Relaxed structures: I4/mcm Fe2B(211) on Pm-3m HoTl(100)

2 cells of Fe2B(211) on 4 of HoTl(100), with [11-3] along [010]; the film is strained by +2.4% and −0.3% in the plane and −1.2% along its normal. The learned potential PET-MAD placed the film on the substrate, for up to three pairs of terminations. DFT then relaxed up to 6 Å on each side of the interface, with the rest of the substrate held and the rest of the film rigid, and the same atoms of each slab alone.

The interface (24 B, 48 Fe, 16 Ho and 16 Tl atoms), relaxed in r2SCAN+rVV10:
104
Lattice="-7.4621 0 0 -3.7311 -7.4621 0 0 0 40.32" pbc="T T F"
Tl -9.326 -5.6 7.046
Tl -5.595 -5.6 7.046
Tl -5.595 -1.869 7.046
Tl -1.864 -1.869 7.046
Ho -7.461 -3.731 8.779
Ho -3.73 -3.731 8.779
Ho -7.461 0 8.779
Ho -3.73 0 8.779
Tl -9.321 -5.592 10.631
Tl -5.59 -5.592 10.631
Tl -5.59 -1.861 10.631
Tl -1.859 -1.861 10.631
Ho -7.462 -3.731 12.575
Ho -3.731 -3.731 12.575
Ho -3.731 0 12.575
Ho 0 0 12.575
Tl -9.328 -5.597 14.44
Tl -5.597 -5.597 14.44
Tl -5.597 -1.866 14.44
Tl -1.865 -1.866 14.44
Ho -7.456 -3.765 16.269
Ho -3.748 -3.681 16.303
Ho -11.172 -7.448 16.543
Ho -3.732 -0.003 16.65
Tl -1.796 -2.065 18.235
Tl -9.382 -5.376 18.294
Tl -5.533 -5.419 18.273
Tl -5.688 -2.018 18.327
Ho -7.387 -3.829 20.477
Ho -3.695 -3.539 20.517
Ho -9.233 -7.382 20.643
Ho -1.761 -0.071 20.572
B -5.593 -4.376 22.401
B -7.451 -0.63 22.419
Fe -9.228 -4.903 22.555
Fe -3.607 -1.161 22.581
Fe -4.203 -6.013 22.706
Fe -1.254 -2.421 22.747
Fe -6.081 -2.3 22.684
Fe -6.848 -6.156 22.775
B -7.247 -4.079 23.109
Fe -9.332 -7.227 23.238
Fe -3.741 -3.497 23.193
B -1.635 -0.339 23.153
B -7.597 -7.454 24.386
B -2.003 -3.72 24.363
Fe -5.592 -4.339 24.524
Fe -7.452 -0.614 24.539
Fe -3.146 -5.51 24.806
Fe -8.09 -5.403 24.76
Fe -5.012 -1.783 24.798
Fe -2.492 -1.677 24.764
Fe -5.64 -6.653 25.076
Fe -7.507 -2.928 25.071
B -9.289 -7.202 25.305
B -3.692 -3.47 25.284
B -3.849 -6.895 26.329
B -5.716 -3.164 26.324
Fe -1.896 -3.739 26.477
Fe -3.759 -0.009 26.484
Fe -6.897 -4.918 26.791
Fe -4.416 -4.875 26.788
Fe -1.299 -1.188 26.792
Fe -6.28 -1.148 26.791
Fe -9.396 -6.05 27.11
Fe -3.801 -2.321 27.107
B -5.656 -6.621 27.289
B -7.522 -2.89 27.289
B -7.538 -6.332 28.278
B -1.941 -2.601 28.278
Fe -3.809 -6.903 28.442
Fe -5.675 -3.172 28.442
Fe -8.169 -4.322 28.77
Fe -3.191 -4.321 28.775
Fe -5.057 -0.59 28.775
Fe -2.572 -0.591 28.77
Fe -5.685 -5.471 29.103
Fe -7.551 -1.74 29.103
B -9.419 -6.043 29.267
B -3.822 -2.312 29.267
B -3.838 -5.753 30.256
B -5.704 -2.022 30.256
Fe -7.572 -6.324 30.42
Fe -1.975 -2.593 30.42
Fe -4.469 -3.743 30.748
Fe -6.335 -0.012 30.748
Fe -6.954 -3.742 30.752
Fe -1.357 -0.011 30.752
Fe -9.448 -4.893 31.081
Fe -3.851 -1.161 31.081
B -5.719 -5.464 31.244
B -7.585 -1.733 31.244
B -7.601 -5.174 32.233
B -2.004 -1.443 32.233
Fe -3.872 -5.745 32.397
Fe -5.738 -2.014 32.397
Fe -8.851 -6.894 32.73
Fe -6.366 -6.896 32.726
Fe -8.232 -3.165 32.726
Fe -3.254 -3.163 32.73
Fe -5.748 -4.314 33.058
Fe -7.614 -0.583 33.058
B -9.482 -4.885 33.222
B -3.885 -1.154 33.222

The strained slab of I4/mcm Fe2B(211) alone (24 B and 48 Fe atoms), relaxed in r2SCAN+rVV10:
72
Lattice="-7.4621 0 0 -3.7311 -7.4621 0 0 0 24" pbc="T T F"
B -5.53 -4.384 6.702
B -7.395 -0.653 6.702
Fe -9.138 -4.869 6.76
Fe -3.541 -1.138 6.76
Fe -4.222 -6.02 6.924
Fe -6.087 -2.289 6.924
Fe -6.723 -6.136 7.113
Fe -8.589 -2.405 7.113
Fe -9.333 -7.267 7.329
B -7.171 -4.07 7.29
Fe -3.737 -3.536 7.329
B -1.575 -0.339 7.29
B -7.615 -7.456 8.583
B -2.018 -3.725 8.583
Fe -5.539 -4.334 8.789
Fe -7.405 -0.603 8.789
Fe -3.123 -5.536 9.011
Fe -8.09 -5.399 8.951
Fe -4.988 -1.805 9.011
Fe -2.494 -1.668 8.951
Fe -5.635 -6.665 9.28
Fe -7.501 -2.934 9.28
B -9.236 -7.21 9.485
B -3.639 -3.479 9.485
B -3.856 -6.879 10.56
B -5.721 -3.148 10.56
Fe -1.871 -3.74 10.697
Fe -3.736 -0.009 10.697
Fe -6.878 -4.918 11.001
Fe -4.387 -4.86 11.008
Fe -1.282 -1.187 11.001
Fe -6.253 -1.129 11.008
Fe -9.378 -6.055 11.312
Fe -3.781 -2.324 11.312
B -5.632 -6.618 11.506
B -7.498 -2.887 11.506
B -7.513 -6.328 12.494
B -1.917 -2.597 12.494
Fe -3.785 -6.899 12.659
Fe -5.651 -3.168 12.659
Fe -8.144 -4.319 12.987
Fe -3.167 -4.317 12.991
Fe -5.033 -0.586 12.991
Fe -2.548 -0.588 12.987
Fe -5.661 -5.468 13.319
Fe -7.527 -1.737 13.319
B -9.395 -6.039 13.483
B -3.798 -2.308 13.483
B -3.814 -5.75 14.472
B -5.679 -2.018 14.472
Fe -7.547 -6.321 14.636
Fe -1.951 -2.59 14.636
Fe -6.93 -3.739 14.968
Fe -4.445 -3.74 14.964
Fe -6.31 -0.009 14.964
Fe -1.333 -0.008 14.968
Fe -9.424 -4.889 15.297
Fe -3.827 -1.158 15.297
B -5.695 -5.46 15.461
B -7.561 -1.729 15.461
B -7.576 -5.171 16.45
B -1.98 -1.44 16.45
Fe -3.848 -5.742 16.614
Fe -5.713 -2.011 16.614
Fe -8.826 -6.891 16.946
Fe -6.342 -6.892 16.942
Fe -8.207 -3.161 16.942
Fe -3.23 -3.16 16.946
Fe -5.724 -4.31 17.274
Fe -7.589 -0.579 17.274
B -9.458 -4.881 17.438
B -3.861 -1.15 17.438
